Relaxed point defects in PtO2Na2 (Immm)

Each is one defect in a periodic cell, named by the atoms that it adds and removes. Nearby atoms may have rearranged, and its site needn't be the most stable one. Unless it was free, the lattice is the bulk crystal's, which may come from another functional.

N in place of one O atom (NNa24O23Pt12, charge +1), loosely relaxed in r2SCAN:
60
Lattice="-6.8582 -4.7059 -4.714 -6.8582 4.7059 4.714 0 3.1372 -9.4281" pbc="T T T"
Na -9.144 0.015 -12.48
Na -4.572 0.006 -12.51
Na -6.923 -1.568 -11.13
O -9.153 1.568 -10.755
O -4.576 1.531 -10.745
Pt -9.154 -0.003 -9.43
Pt -4.574 -0.042 -9.423
O -4.571 1.559 -8.151
O -9.135 1.57 -8.109
Na -11.43 1.561 -7.805
Na -6.865 1.565 -7.751
Na -2.278 1.567 -7.752
Na -6.857 4.715 -7.764
Na -6.869 -1.57 -7.742
Na -9.14 -0.003 -6.388
Na -9.079 3.139 -6.414
Na -4.573 3.145 -6.386
Na -4.573 0.002 -6.334
O -6.86 -3.143 -6.037
O -11.434 0.037 -6.036
O -6.86 -0.002 -6.041
O -2.29 0.003 -6.036
O -6.838 3.134 -6.036
O -2.31 3.141 -6.042
O -6.857 6.271 -6.045
N -11.431 3.133 -5.865
Pt -6.857 -1.569 -4.713
Pt -11.434 1.604 -4.704
Pt -6.857 1.564 -4.712
Pt -2.287 1.579 -4.713
Pt -6.853 4.705 -4.716
Pt -6.861 7.837 -4.716
O -6.861 -3.142 -3.389
O -11.43 0.007 -3.437
O -6.852 -0.002 -3.388
O -2.288 0.003 -3.396
O -6.846 3.136 -3.389
O -2.29 3.142 -3.383
O -6.863 6.27 -3.389
O -11.426 3.136 -3.322
Na -4.571 -0.005 -3.053
Na -4.57 3.146 -3.057
Na -9.125 -0.011 -3.034
Na -9.129 3.14 -3.027
Na -6.867 -1.575 -1.675
Na -6.866 1.567 -1.674
Na -2.279 1.569 -1.674
Na -6.865 4.697 -1.673
Na -11.432 1.565 -1.625
O -9.147 1.567 -1.329
O -4.573 1.568 -1.307
Pt -9.141 0.006 -0.004
Pt -4.576 -0.006 -0.011
Pt -9.145 3.131 0
Pt -4.574 3.146 -0.015
O -9.138 1.568 1.331
O -4.569 1.571 1.297
Na -6.876 4.694 1.68
Na -9.139 3.138 3.037
Na -4.575 3.128 3.046
